Relaxed surfaces of Sr5Ir2O9 (P321)

Miller indices refer to the conventional cell with roughly a = 9.7 Å, c = 8.5 Å. A slab's termination, or an adsorbate's site, needn't be the most stable one. Unless it was free, the lattice is the bulk crystal's, which may come from another functional.

A (0001) slab (12 Ir, 54 O and 30 Sr atoms), relaxed in r2SCAN with the first 47 atoms held:
96
Lattice="9.7408 0 0 -4.8704 8.4358 0 0 0 31.4134" pbc="T T F"
Sr 6.628 0.27 12.122
O 4.218 1.254 12.146
Sr 1.79 2.561 12.122
O 6.545 3.026 12.146
O 3.848 4.155 12.146
Sr 6.193 5.606 12.122
Sr 0 5.624 12.287
O -0.772 1.456 12.512
O 3.995 7.039 12.512
O -3.223 8.376 12.512
Ir 4.87 2.812 13.37
O 0.646 4.109 14.103
O -1.635 5.822 14.103
O 0.989 6.941 14.103
Sr 0 0 14.324
Sr 3.548 0 14.324
Sr -1.774 3.072 14.324
Sr 3.097 5.363 14.324
O 5.86 1.495 14.545
O 3.235 2.614 14.545
O 5.516 4.327 14.545
Ir 0 5.624 15.278
O 1.647 0.059 16.136
O 8.866 1.397 16.136
O 4.098 6.979 16.136
Sr 4.87 2.812 16.361
Sr 1.323 2.83 16.526
O -1.023 4.28 16.502
O 1.675 5.41 16.502
Sr -3.081 5.875 16.526
O -0.652 7.181 16.502
Sr 1.758 8.166 16.526
Ir 0 0 17.31
Ir 0 5.624 17.737
O 5.823 1.535 18.174
O 3.288 2.625 18.174
O 5.5 4.276 18.174
Sr 3.165 0 18.542
O 8.126 0 18.542
O 0.808 1.399 18.542
Sr -1.583 2.741 18.542
Sr 3.288 5.695 18.542
O -4.063 7.037 18.542
O 0.629 4.16 18.909
O -1.582 5.811 18.909
O 0.953 6.901 18.909
Ir 4.87 2.812 19.347
O 1.654 0.123 7.91
O 8.807 1.371 7.91
Sr 4.87 2.812 7.889
O 4.15 6.942 7.91
Sr 1.083 2.924 8.264
O -1.029 4.335 8.286
O 1.631 5.377 8.286
Sr -2.88 6.036 8.264
O -0.602 7.159 8.286
Sr 1.797 7.912 8.264
Ir 0 0 8.868
Ir 0 5.624 9.342
O 5.765 1.545 9.589
O 3.326 2.671 9.589
O 5.52 4.22 9.589
O 8.127 0.007 10.148
Sr 3.196 0.067 10.1
O 0.813 1.394 10.148
Sr 8.085 2.734 10.1
Sr 3.33 5.635 10.1
O 5.671 7.035 10.148
O 0.63 4.113 10.513
O -1.624 5.834 10.513
O 0.994 6.925 10.513
Ir 4.87 2.812 10.857
Ir 0 0 11.364
Ir 4.853 8.426 19.899
Sr 6.642 0.369 20.379
Sr 6.112 5.604 20.431
Sr 1.764 2.523 20.532
O 6.606 3.034 20.514
O 4.184 1.221 20.55
O 3.849 4.169 20.57
Sr 0.012 5.63 20.71
O -0.802 1.431 21.136
O 3.907 7.049 21.165
O -3.289 8.341 21.244
Ir 4.924 2.789 21.765
O 0.401 3.83 22.478
O 5.947 1.356 22.734
Sr 7.713 3.07 22.715
O 5.674 4.364 22.749
Sr 3.683 0.29 22.754
O 3.258 2.632 22.825
Sr 4.74 8.43 22.813
Sr 3.353 5.029 22.86
O -1.104 6.318 22.902
Ir 0.354 5.356 23.58
O 1.752 5.879 24.583

A (11-21) slab (18 Ir, 81 O and 45 Sr atoms), relaxed in r2SCAN with the first 69 atoms held:
144
Lattice="12.8857 0 0 1.8406 12.7536 0 0 0 29.0209" pbc="T T F"
Sr 5.522 4.783 11.918
Sr 1.728 5.241 11.962
O 10.137 3.116 12.121
O 7.954 5.04 12.066
O 6.047 7.163 12.155
O 12.808 7.089 12.279
Sr 10.956 9.132 12.339
O 11.896 0.802 12.442
Sr 5.081 1.013 12.367
Ir 9.828 1.072 12.395
O 7.823 1.34 12.367
O 3.675 3.261 12.439
O 4.837 11.876 12.473
Sr 1.565 1.355 12.55
O 8.894 7.702 12.628
O 2.733 7.802 12.588
Sr 10.676 5.62 12.656
Sr 7.087 9.764 12.656
O 11.388 11.84 12.664
O 12.926 3.508 12.84
O 13.635 9.831 12.885
Sr 3.174 10.189 12.936
Ir 7.477 6.476 13.411
Ir 11.438 2.466 13.624
Sr 8.317 3.459 14.164
O 7.203 11.901 14.161
O 6.124 5.225 14.25
O 5.082 9.904 14.388
Ir 5.129 11.882 14.429
O 3.323 1.219 14.482
O 9.856 1.38 14.457
O 9.275 9.881 14.472
Sr 13.486 12.036 14.541
O 2.444 5.574 14.609
Sr 4.611 7.381 14.569
O 11.104 7.69 14.561
Sr 13.726 7.823 14.6
Ir 9.09 7.872 14.643
Sr 9.704 12.468 14.6
O 8.894 5.852 14.726
O 7.062 7.967 14.726
O 3.165 11.87 14.668
O 6.155 1.873 14.83
O 11.01 4.031 14.755
O 12.681 1.854 15.036
Sr 4.181 3.621 14.99
Sr 13.393 4.159 15.117
Ir 4.898 0.522 15.659
Sr 11.045 9.565 16.136
Sr 7.25 10.023 16.18
O 2.773 7.899 16.339
O 13.476 9.823 16.284
O 11.569 11.946 16.373
O 5.444 11.871 16.497
Sr 1.752 1.161 16.557
Sr 10.603 5.795 16.585
Ir 2.465 5.855 16.613
O 13.346 6.122 16.584
O 8.519 3.905 16.691
O 4.532 5.585 16.66
O 9.197 8.044 16.657
Sr 7.087 6.138 16.768
O 14.416 12.485 16.846
O 8.255 12.585 16.806
Sr 10.769 1.793 16.874
O 2.184 3.869 16.882
Sr 3.313 10.402 16.874
O 4.431 1.86 17.103
O 5.562 8.29 17.058
Sr 12.834 0.215 7.431
O 2.286 0.256 7.923
O 0.425 2.544 8.084
Sr 10.908 5.606 8.105
O 12.356 7.346 8.083
O 6.27 10.961 8.132
O 13.508 11.15 8.207
O 8.141 8.778 8.254
O 3.457 2.836 8.381
Ir 6.089 8.89 8.443
O 4.129 8.999 8.409
Sr 1.588 9.055 8.394
Sr 4.81 0.623 8.476
O 9.194 11.422 8.491
Sr 1.771 4.707 8.62
Sr 10.595 9.339 8.611
O 6.039 7.016 8.703
Ir 1.927 1.712 9.178
Ir 7.751 10.466 9.376
O 12.384 5.085 9.801
Sr 4.333 11.327 9.806
O 0.516 0.512 9.947
O 1.615 7.038 10.012
O 10.423 6.962 9.983
Ir 12.449 7.085 10.104
O 3.666 5.046 10.347
Sr 8.006 7.369 10.347
O 12.47 9.158 10.321
O 6.094 9.488 10.301
O 9.858 1.003 10.379
O 5.656 2.788 10.428
Ir 3.624 3.028 10.417
Sr 4.153 7.499 10.379
O 3.355 0.986 10.45
Sr 12.068 2.613 10.452
O 7.466 12.046 10.533
O 1.601 3.191 10.574
O 2.436 9.868 10.646
Sr 13.438 11.651 10.604
Sr 8.092 2.966 10.671
O 9.18 9.828 10.712
Sr 9.84 12.187 10.665
Ir 14.081 8.488 11.474
Sr 6.852 2.245 17.175
Ir 13.026 11.258 17.656
Ir 4.082 7.251 17.857
O 10.862 3.878 18.304
Sr 13.829 8.236 18.408
O 11.59 10.035 18.472
Sr 10.259 12.161 18.49
O 8.793 1.873 18.608
O 13.047 1.899 18.649
Ir 8.796 3.891 18.637
Sr 4.304 4.3 18.634
O 8.783 5.976 18.579
Sr 6.32 12.487 18.601
Sr 13.271 4.564 18.746
O 2.476 6.111 18.671
O 1.672 10.606 18.795
Ir 1.96 12.646 18.77
O 10.917 0.093 18.919
O 6.757 3.94 18.885
O 11.606 6.656 18.897
O 3.672 8.823 18.886
O 7.663 10.454 18.907
O 3.844 12.56 18.932
Sr 9.834 8.34 19.122
O 5.418 6.6 19.253
Sr 5.905 8.968 19.502
Ir 10.385 5.361 19.857
Sr 10.945 2.269 20.211
Sr 7.386 5.591 20.573
O 9.126 3.914 20.68
O 11.853 4.558 20.777
O 9.587 6.721 20.994

A (01-11) slab (24 Ir, 108 O and 60 Sr atoms), relaxed in r2SCAN with the first 72 atoms held:
192
Lattice="12.8857 0 0 -5.5223 18.0364 0 0 0 27.3298" pbc="T T F"
O 4.589 5.196 11.516
O 8.271 14.214 11.516
O 9.364 0.734 11.569
O 0.16 9.752 11.569
Sr 0.276 3.439 11.96
Sr 3.958 12.457 11.96
O 6.903 3.511 12.13
O -2.301 12.529 12.13
Ir 4.898 3.261 12.23
O -1.912 7.821 12.239
Ir 8.58 12.279 12.23
O 1.77 16.839 12.239
O 2.83 3 12.314
Sr 9.646 3.222 12.282
O 2.281 7.881 12.302
O 6.512 12.018 12.314
Sr 0.442 12.24 12.282
O 5.963 16.899 12.302
O 5.179 1.38 12.92
O 0.3 6.01 12.909
O 8.861 10.399 12.92
O 3.982 15.028 12.909
Ir -1.727 5.966 13.028
Ir 1.955 14.984 13.028
O 11.73 1.501 13.073
Sr 6.522 5.943 13.089
O 2.526 10.519 13.073
Sr -2.682 14.961 13.089
O 9.145 5.843 13.185
O -0.059 14.861 13.185
Sr 2.752 5.566 13.323
Sr 6.434 14.584 13.323
Sr 4.189 8.811 13.452
Sr -5.015 17.829 13.452
O 6.613 8.519 13.665
O -2.591 17.537 13.665
O 11.355 4.141 13.898
Sr 0.276 8.567 13.898
O 2.151 13.159 13.898
Sr 3.958 17.585 13.898
O 4.919 3.95 14.132
O 8.601 12.968 14.132
Sr 6.856 2.462 14.345
Sr -2.348 11.48 14.345
Sr 9.293 8.156 14.474
Sr 0.089 17.174 14.474
O 1.238 3.81 14.612
O 4.92 12.828 14.612
Sr 3.181 2.046 14.708
O 9.239 2.518 14.724
Sr 6.863 11.064 14.708
O 0.035 11.536 14.724
Ir -0.114 5.307 14.769
Ir 3.567 14.326 14.769
O -1.531 6.758 14.888
O 4.63 6.865 14.876
O 2.151 15.776 14.888
O -4.574 15.883 14.876
O 7.567 0.462 15.495
Sr 11.932 2.288 15.515
O 7.441 6.379 15.483
O -1.637 9.481 15.495
Sr 2.728 11.307 15.515
O -1.763 15.397 15.483
O 1.316 6.503 15.558
Ir 6.147 8.012 15.567
O 4.998 15.521 15.558
Ir -3.057 17.03 15.567
O 1.208 0.575 15.667
O 4.889 9.594 15.667
Sr 9.572 4.904 15.837
Sr 0.368 13.922 15.837
O 6.672 6.791 7.107
O -2.577 15.986 7.051
O 9.2 0.747 7.885
Sr 1.705 5.006 8.036
O 1.415 10.942 7.955
Sr 5.364 14.033 8.051
Sr 3.961 1.457 8.279
Sr 7.618 10.487 8.264
O -0.422 5.288 8.551
O 3.291 14.58 8.586
Ir 7.066 7.39 8.676
O 5.789 8.903 8.688
Ir -2.085 16.41 8.651
O 4.092 4.822 8.789
Sr 3.815 10.39 8.829
Sr 1.282 13.383 8.811
O 7.771 13.855 8.792
O -0.796 14.901 8.847
O -3.377 17.958 8.754
Sr 0.257 1.366 8.927
Sr 10.374 4.403 8.923
O 8.402 5.864 8.934
O -0.727 9.126 9.071
O 2.166 2.854 9.22
O 5.842 11.872 9.213
Ir 9.767 1.155 9.468
O 2.032 8.641 9.515
O 5.709 17.66 9.481
O 8.362 8.728 9.635
Ir 0.665 10.276 9.555
O 8.443 2.646 9.698
Sr 6.56 4.436 9.677
Sr -2.618 13.463 9.702
O -0.762 17.737 9.658
O -0.586 11.793 9.802
Sr 4.081 7.156 10.082
Sr 7.789 16.155 10.069
O 4.891 2.497 10.285
O 8.591 11.524 10.272
O 11.19 2.397 10.4
Ir 3.379 3.949 10.405
Sr 0.093 6.997 10.439
Ir 7.066 12.959 10.402
O 1.993 5.314 10.478
O 2.209 11.486 10.455
O 5.68 14.319 10.495
Sr 3.852 15.941 10.551
O 6.667 7.074 10.713
O -2.503 16.058 10.689
Sr 9.143 6.887 10.918
Sr -2.232 10.035 10.879
Sr -0.024 15.831 10.886
Sr 6.896 1.044 10.977
O 0.556 0.582 11.146
O 4.245 9.578 11.144
O 10.966 5.188 11.211
O 1.792 14.209 11.215
Sr 3.112 0.551 11.334
Ir 11.404 0.591 11.349
Sr 6.766 9.606 11.327
Ir 2.226 9.62 11.356
O 10.389 0.357 15.932
O 1.167 9.338 15.925
O 4.025 0.176 16.192
O 7.752 9.136 16.193
Ir 8.873 1.659 16.47
Ir -0.315 10.706 16.471
Sr 5.581 5.034 16.631
O 3.188 13.636 16.61
O 7.307 3.053 16.707
O -0.562 4.649 16.669
O -1.823 12.104 16.665
Sr 1.922 4.527 16.846
Sr 5.625 13.575 16.816
Sr -3.419 14.089 16.868
Sr 6.744 17.009 16.928
Sr -0.605 7.668 17.02
Sr 3.038 7.871 16.995
O 3.822 2.823 17.064
O 7.409 11.608 17.28
Ir -1.468 16.473 17.337
O 0.48 16.453 17.255
Ir 7.765 7.419 17.369
Sr 2.981 16.335 17.353
O 9.78 7.396 17.512
O 5.693 7.461 17.463
O -3.564 16.526 17.475
Sr 5.861 1.048 17.61
O 10.075 2.944 17.637
Sr 9.509 10.147 17.634
O 0.9 11.956 17.606
Sr 2.191 0.932 18.146
O 12.362 1.263 18.073
O 3.638 5.359 18.205
Sr 5.681 9.916 18.167
O 3.094 10.199 18.191
O 8.334 0.924 18.344
Ir 10.363 1.051 18.427
O -0.903 10.017 18.355
Ir 1.148 10.055 18.424
O -1.356 14.765 18.357
O 7.898 5.746 18.505
O 7.254 14.524 18.608
Sr -0.545 3.427 18.836
O 1.256 8.248 18.826
Ir 7.44 12.74 18.846
O 1.869 3.341 18.908
Ir 3.961 3.547 18.875
O 5.488 12.338 18.897
Sr 2.986 12.762 18.912
O 5.107 17.362 18.905
O -1.263 17.645 18.923
Sr 7.937 3.392 18.971
O 7.887 8.656 18.973
O -3.589 12.307 19.028
Sr -1.18 12.473 18.969
O 2.226 14.914 19.264
O 5.583 2.912 19.485
Sr 0.312 15.951 19.743
Sr 9.25 7.11 19.824

A (11-23) slab (30 Ir, 135 O and 75 Sr atoms), relaxed in r2SCAN with the first 92 atoms held:
240
Lattice="16.8715 0 0 8.4358 16.8714 0 0 0 27.4786" pbc="T T F"
O 15.415 5.792 11.741
O 18.269 5.881 11.69
Sr 14.041 14.625 11.748
O 21.147 9.816 11.772
O 4.28 6.192 11.933
O 18.407 9.536 11.934
O 11.462 14.332 11.945
O 14.258 1.305 11.984
Sr 8.705 14.248 11.965
Sr 19.432 14.22 11.981
Sr 5.363 1.536 12.106
Sr 11.508 1.536 12.106
O 7.181 5.871 12.118
O 7.037 9.845 12.18
O 9.835 9.845 12.18
O 16.812 14.539 12.248
Ir 11.248 16.394 12.167
Sr 16.872 1.145 12.332
Sr 11.248 5.236 12.322
O 2.614 1.526 12.367
O 12.596 10.183 12.409
Ir 19.683 10.947 12.473
O 15.336 9.903 12.57
Ir 8.436 11.16 12.842
Sr 8.436 0 12.993
O 16.931 3.697 12.951
O 21.027 12.45 13.031
Sr 2.83 4.173 13.126
Ir 16.872 5.711 13.144
O 11.061 7.513 13.102
O 20.98 16.201 13.125
O 18.126 12.129 13.216
Sr 8.166 3.796 13.344
O 5.41 3.856 13.282
O 23.812 15.904 13.296
Sr 14.311 3.769 13.36
Sr 14.13 7.697 13.42
O 16.872 7.725 13.403
Sr 19.613 7.697 13.42
Sr 8.436 7.803 13.358
O 7.039 12.505 13.422
Ir 5.624 5.924 13.514
O 9.892 12.416 13.474
O 12.763 16.423 13.508
O 5.811 7.88 13.738
Sr 14.06 11.635 13.664
O 9.931 16.125 13.68
Ir 14.06 0.477 13.819
O 9.833 1.663 14.125
O 6.979 1.574 14.176
O 12.711 5.598 14.208
Sr 5.606 10.407 14.183
O 12.716 1.975 14.368
O 9.971 5.318 14.369
Sr 10.996 10.002 14.416
Sr 17.141 10.03 14.401
O 19.898 10.114 14.38
O 14.258 13.959 14.42
Sr 11.508 14.19 14.542
Sr 22.235 14.19 14.542
O 15.617 1.653 14.553
O 15.473 5.627 14.615
O 18.27 5.627 14.615
Ir 19.683 12.176 14.602
O 8.376 10.321 14.683
Sr 2.812 1.018 14.758
O 4.16 5.965 14.844
Sr 16.872 13.799 14.767
O 19.485 14.18 14.803
Ir 11.248 6.729 14.908
O 6.901 5.685 15.005
Ir 16.872 6.942 15.277
Sr 8.436 12.653 15.429
O 16.931 16.35 15.386
O 2.625 3.295 15.537
O 12.591 8.232 15.466
Ir 8.436 1.493 15.58
O 12.545 11.984 15.56
Sr 19.702 16.827 15.562
O 9.69 7.911 15.652
O 15.376 11.686 15.732
O 22.281 16.51 15.717
O 8.436 3.507 15.839
Sr 16.872 3.585 15.794
Sr 14.311 16.422 15.795
Sr 25.038 16.45 15.779
Ir 14.06 1.706 15.949
Sr 5.695 3.479 15.855
Sr 11.177 3.479 15.855
O 18.328 8.198 15.909
O 15.475 8.288 15.857
O 21.199 12.205 15.943
O 17.079 13.508 6.221
O 14.836 8.787 7.201
O 24.104 14.48 7.449
Ir 17.004 14.166 7.795
O 2.069 3.262 8.027
O 15.634 3.856 8.147
Sr 9.936 8.276 8.219
Ir 17.171 2.911 8.342
Sr 5.094 3.561 8.299
O 6.143 1.641 8.394
O 12.299 8.217 8.412
Sr 8.787 16.098 8.374
O 11.172 16.351 8.387
O 12.529 4.05 8.503
Ir 13.908 9.294 8.542
Sr 8.124 12.323 8.534
O 17.004 16.12 8.512
Ir 22.639 14.656 8.564
Sr 14.125 16.28 8.646
O 9.571 3.691 8.668
Sr 14.214 12.477 8.726
Sr 19.975 12.916 8.662
O 22.452 12.778 8.828
O 22.416 16.535 8.8
Sr 19.553 16.426 8.892
O 4.132 7.964 9.205
O 17.905 7.355 9.341
O 7.047 10.171 9.324
O 9.836 10.35 9.261
O 12.663 14.112 9.349
Sr 13.919 2.237 9.444
Sr 13.284 6.156 9.436
O 16.858 1.498 9.481
O 11.473 1.773 9.528
O 15.436 10.361 9.498
O 12.803 10.571 9.536
O 9.784 13.967 9.516
O 15.615 14.243 9.501
Sr 8.241 1.737 9.584
O 5.92 5.422 9.563
Sr 19.304 9.306 9.551
O 18.13 14.13 9.601
Ir 11.131 3.758 9.677
Sr 3.125 6.033 9.758
Sr 2.705 1.57 9.871
Sr 16.827 5.357 9.9
O 10.915 5.894 9.914
O 20.944 14.642 9.934
Ir 11.236 15.236 10.001
Sr 8.412 5.399 10.064
O 8.664 8.026 10.285
Ir 16.897 15.457 10.404
O 4.173 3.515 10.607
Ir 8.425 9.995 10.639
O 19.485 11.76 10.645
Sr 5.838 8.055 10.723
O 12.653 16.614 10.672
O 9.664 16.393 10.819
Sr 11.125 12.018 10.854
O 7.003 3.288 11.001
O 13.833 8.09 11.046
Sr 16.476 8.299 11.039
Sr 11.399 8.545 10.994
Ir 14.059 10.164 11.039
Sr 22.51 11.679 11.037
O 8.299 12.036 10.971
Sr 16.849 12.147 11.039
O 15.466 16.77 11.015
O 12.687 3.737 11.111
O 18.424 16.603 11.116
Sr 22.492 15.898 11.201
O 9.954 3.478 11.309
O 14.283 12.192 11.269
Ir 5.649 4.666 11.368
O 18.362 11.932 15.995
Sr 5.722 7.441 16.089
Ir 14.015 13.144 16.266
O 14.246 3.612 16.363
O 9.813 14.407 16.483
Sr 13.881 9.908 16.647
O 23.95 14.257 16.618
O 4.23 1.41 16.744
Sr 19.488 5.731 16.728
Sr 14.096 6.135 16.678
O 1.507 1.088 16.792
O 11.446 5.865 16.769
O 6.039 9.706 16.799
Sr 19.881 9.703 16.847
O 12.775 14.676 16.786
O 7.002 1.433 17.028
Sr 8.703 5.781 16.961
O 9.803 1.3 17.074
Ir 11.301 7.917 17.088
O 15.375 14.415 17.071
O 12.526 1.722 17.242
O 16.854 6.218 17.163
Ir 2.726 2.565 17.411
O 15.284 1.344 17.514
O 20.457 15.098 17.508
O 11.315 9.882 17.551
Sr 8.67 9.406 17.669
O 8.709 12.003 17.735
Sr 11.193 12.359 17.675
Ir 8.437 2.699 17.751
O 17.743 3.532 17.952
O 4.16 7.593 17.954
Sr 6.232 11.951 18.037
Sr 19.613 12.501 17.996
O 4.178 3.861 18.06
Sr 16.891 8.647 18.068
O 13.671 12.265 18.147
Ir 8.6 14.088 18.116
Sr 11.282 16.1 18.127
O 6.908 7.399 18.191
Sr 22.779 15.877 18.16
Sr 16.614 16.252 18.225
O 10.024 3.878 18.348
O 7.042 4.029 18.252
O 12.847 7.763 18.322
O 18.152 10.583 18.331
Sr 16.225 11.99 18.256
O 8.515 16.047 18.408
O 10.084 7.511 18.573
Ir 5.572 8.993 18.589
Ir 13.903 14.29 18.575
Sr 13.95 2.922 18.676
O 14.073 16.245 18.711
O 15.059 9.882 18.788
O 21.218 10.441 18.8
Sr 17.286 1.366 18.902
Sr 5.611 1.786 18.991
O 10.156 14.054 19.107
O 18.09 14.325 19.129
Ir 19.592 15.413 19.067
Sr 10.736 1.633 19.222
O 14.263 5.109 19.17
Sr 5.569 5.68 19.165
Sr 11.622 5.757 19.155
O 7.121 13.913 19.201
O 3.062 1.828 19.284
Sr 16.705 5.209 19.253
O 8.332 1.646 19.43
O 6.977 9.922 19.362
Sr 12.972 9.706 19.584
Ir 2.863 3.857 19.657
O 20.564 16.592 20.075
O 13.748 14.026 20.27
O 18.84 4.892 20.768

A (01-11) slab (24 Ir, 108 O and 60 Sr atoms), relaxed in r2SCAN with the first 68 atoms held:
192
Lattice="9.7408 0 0 0 23.8597 0 0 0 27.3298" pbc="T T F"
Sr 1.583 10.886 11.727
Sr 6.453 22.816 11.727
O 3.881 5.064 11.896
O 8.752 16.994 11.896
Ir 4.87 3.302 11.996
O 8.093 7.204 12.005
Sr 3.112 7.713 12.049
Ir 0 15.232 11.996
O 3.223 19.134 12.005
Sr 7.983 19.642 12.049
O 5.893 1.487 12.081
O 6.453 11.063 12.068
O 1.023 13.417 12.081
O 1.582 22.993 12.068
O 6.505 4.273 12.687
O 8.933 9.936 12.676
O 1.635 16.203 12.687
O 4.063 21.866 12.676
Ir 0 8.077 12.794
O 3.918 10.293 12.839
Ir 4.87 20.006 12.794
O 8.788 22.222 12.839
Sr 1.774 3.792 12.855
Sr 6.644 15.722 12.855
O 0.875 6.258 12.951
O 5.746 18.188 12.951
Sr 3.548 0.444 13.089
Sr 8.418 12.374 13.089
Sr 0 0.548 13.219
Sr 4.87 12.478 13.219
O 9.095 2.903 13.431
O 4.225 14.833 13.431
O 1.615 8.947 13.665
Sr 6.576 8.947 13.665
Sr 1.705 20.877 13.665
O 6.486 20.877 13.665
O 4.225 3.062 13.898
O 9.095 14.991 13.898
Sr 4.87 5.417 14.111
Sr 0 17.347 14.111
Sr 8.418 5.521 14.241
Sr 3.548 17.451 14.241
O 0.875 11.637 14.379
O 5.746 23.566 14.379
Sr 6.644 2.172 14.475
O 3.918 7.602 14.491
Ir 0 9.818 14.536
Sr 1.774 14.102 14.475
O 8.788 19.532 14.491
Ir 4.87 21.748 14.536
O 1.635 1.692 14.643
O 6.505 13.621 14.643
O 8.933 7.958 14.654
O 4.063 19.888 14.654
O 1.023 4.478 15.249
O 5.893 16.408 15.249
Ir 0 2.663 15.334
O 6.453 6.831 15.261
Sr 3.112 10.182 15.281
O 8.093 10.691 15.324
Ir 4.87 14.593 15.334
O 1.582 18.761 15.261
Sr 7.983 22.112 15.281
O 3.223 22.621 15.324
O 8.752 0.901 15.434
O 3.881 12.831 15.434
Sr 1.583 7.009 15.603
Sr 6.453 18.939 15.603
O 0.763 3.601 6.796
Sr 9.499 11.731 7.807
Sr 4.402 23.564 7.812
Sr 6.863 3.192 8.045
O 4.913 13.852 7.998
O 9.677 9.554 8.284
O 4.813 21.451 8.33
Ir 0.193 3.826 8.411
O 8.99 2.064 8.484
O 3.648 1.999 8.584
O 1.098 5.598 8.643
Sr 1.653 8.042 8.633
Sr 3.552 11.823 8.601
O 8.512 13.829 8.631
O 5.953 17.284 8.605
Sr 6.515 19.929 8.646
Sr 8.329 23.669 8.637
O 6.348 7.751 8.685
Ir 4.971 15.548 8.685
O 1.464 19.753 8.665
O 6.213 0.978 8.94
Ir 9.689 20.616 9.148
Ir 4.847 8.66 9.151
O 5.706 10.501 9.22
O 1.481 12.8 9.204
O 0.795 22.485 9.215
O 3.424 16.442 9.346
O 8.234 4.504 9.423
Sr 8.12 16.279 9.421
O 8.754 18.9 9.446
Sr 3.116 4.444 9.469
O 3.893 6.96 9.455
Sr 1.54 1.141 9.869
O 3.259 9.682 9.938
Sr 6.581 12.863 9.939
O 8.084 21.591 9.99
O 5.553 3.606 10.055
O 0.697 15.515 10.107
Ir 4.767 1.657 10.171
Sr 8.129 9.397 10.204
Ir 9.685 13.562 10.217
O 4.012 23.72 10.236
O 8.949 11.751 10.293
Sr 3.167 21.341 10.281
O 0.693 3.546 10.467
O 5.693 15.46 10.49
Sr 1.229 18.071 10.638
Sr 9.669 5.905 10.679
Sr 6.118 6.18 10.72
Sr 4.826 17.841 10.694
O 4.204 12.278 10.842
O 8.985 0.313 10.898
O 0.796 8.242 10.964
Sr 2.947 14.596 10.975
O 5.665 20.139 10.96
Sr 8.026 2.691 11.105
Ir 4.865 10.296 11.102
Ir 9.721 22.23 11.111
O 3.194 2.299 11.353
O 8.067 14.231 11.36
O 0.616 20.332 11.625
O 5.456 8.396 11.653
O 5.487 9.492 15.705
O 0.586 21.428 15.677
O 8.064 3.666 15.977
O 3.197 15.593 15.97
Sr 3.156 3.274 16.225
Ir 4.851 7.594 16.219
Ir 9.735 19.529 16.228
O 4.115 5.652 16.432
O 0.795 9.685 16.37
Sr 7.818 15.229 16.355
O 5.666 21.583 16.366
O 9.074 17.546 16.488
Sr 9.696 11.984 16.635
Sr 1.248 23.645 16.61
Sr 4.799 0.059 16.651
Sr 6.099 11.754 16.692
O 0.822 14.365 16.839
O 5.564 2.419 16.863
Sr 8.037 8.484 17.049
O 4.079 18.074 17.037
O 8.883 6.104 17.093
Ir 4.815 16.263 17.113
Sr 3.259 20.427 17.126
Ir 9.638 4.308 17.159
O 5.568 14.31 17.223
O 0.682 2.359 17.275
O 3.213 8.234 17.34
Sr 1.71 16.962 17.391
O 8.13 20.142 17.392
Sr 6.41 4.824 17.461
O 3.363 1.461 17.906
Sr 7.986 1.521 17.861
O 3.884 10.925 17.884
Sr 3.25 13.545 17.909
O 8.764 22.865 17.875
O 8.295 13.383 17.984
O 5.666 7.339 18.115
O 6.352 17.025 18.126
O 0.836 19.323 18.11
Ir 4.819 9.209 18.182
Ir 9.718 21.165 18.179
O 1.342 4.987 18.389
Ir 0.1 14.276 18.645
O 1.478 22.073 18.645
O 5.968 0.366 18.687
O 8.519 3.966 18.746
Sr 3.459 6.156 18.693
Sr 1.644 9.895 18.684
O 6.334 10.072 18.665
O 1.082 12.541 18.725
O 3.642 15.996 18.699
Sr 8.422 18.002 18.729
Sr 6.523 21.783 18.697
O 4.119 3.901 18.846
Ir 5.064 2.139 18.918
O 9.683 8.373 19
O 4.806 20.271 19.045
Sr 1.993 2.773 19.284
O 0.043 15.973 19.332
Sr 9.273 6.26 19.517
Sr 4.629 18.093 19.522
O 5.633 2.364 20.533
